Relaxed crystal structures

KInBr3 (P-3), relaxed in r2SCAN:
{"group": "P-3", "cell": {"a": 8.594, "c": 10.872}, "sites": [["K", "2c", 0, 0, 0.2352], ["K", "2d", "1/3", "2/3", 0.3726], ["In", "2d", "1/3", "2/3", 0.7455], ["In", "2d", "1/3", "2/3", 0.9982], ["Br", "6g", 0.089, 0.3923, 0.1231], ["Br", "6g", 0.0991, 0.3842, 0.6234]]}

Rb3KBr4 (Pm-3m), relaxed in r2SCAN:
{"group": "Pm-3m", "cell": {"a": 6.858}, "sites": [["K", "1a", 0, 0, 0], ["Rb", "3c", 0, 0.5, 0.5], ["Br", "1b", 0.5, 0.5, 0.5], ["Br", "3d", 0.5, 0, 0]]}

KIBr2 (Pa-3), relaxed in r2SCAN:
{"group": "Pa-3", "cell": {"a": 8.483}, "sites": [["K", "4b", 0.5, 0.5, 0.5], ["I", "4a", 0, 0, 0], ["Br", "8c", 0.185, 0.185, 0.185]]}

KCuBr2 (Pa-3), no spin, relaxed in r2SCAN:
{"group": "Pa-3", "cell": {"a": 8.087}, "sites": [["K", "4b", 0.5, 0.5, 0.5], ["Cu", "4a", 0, 0, 0], ["Br", "8c", 0.1596, 0.1596, 0.1596]]}

KAuBr2 (Pa-3), relaxed in r2SCAN:
{"group": "Pa-3", "cell": {"a": 8.137}, "sites": [["K", "4b", 0.5, 0.5, 0.5], ["Au", "4a", 0, 0, 0], ["Br", "8c", 0.1712, 0.1712, 0.1712]]}

KGeBr3 (P213), relaxed in r2SCAN:
{"group": "P2_13", "cell": {"a": 9.116}, "sites": [["K", "4a", 0.0684, 0.0684, 0.0684], ["Ge", "4a", 0.3891, 0.3891, 0.3891], ["Br", "12b", 0.2809, 0.599, 0.5333]]}

KHgBr3 (P213), relaxed in r2SCAN:
{"group": "P2_13", "cell": {"a": 9.386}, "sites": [["K", "4a", 0.0759, 0.0759, 0.0759], ["Hg", "4a", 0.4511, 0.4511, 0.4511], ["Br", "12b", 0.2528, 0.6179, 0.5361]]}

KSnBr3 (P213), relaxed in r2SCAN:
{"group": "P2_13", "cell": {"a": 9.275}, "sites": [["K", "4a", 0.0768, 0.0768, 0.0768], ["Sn", "4a", 0.3718, 0.3718, 0.3718], ["Br", "12b", 0.2679, 0.6055, 0.5174]]}

KBr2Cl (P213), relaxed in r2SCAN:
{"group": "P2_13", "cell": {"a": 8.074}, "sites": [["K", "4a", 0.479, 0.479, 0.479], ["Br", "4a", -0.0095, -0.0095, -0.0095], ["Br", "4a", 0.1697, 0.1697, 0.1697], ["Cl", "4a", 0.8136, 0.8136, 0.8136]]}

K2PtBr6 (Fm-3m), relaxed in r2SCAN:
{"group": "Fm-3m", "cell": {"a": 10.378}, "sites": [["K", "8c", 0.25, 0.25, 0.25], ["Pt", "4a", 0, 0, 0], ["Br", "24e", 0.2393, 0, 0]]}
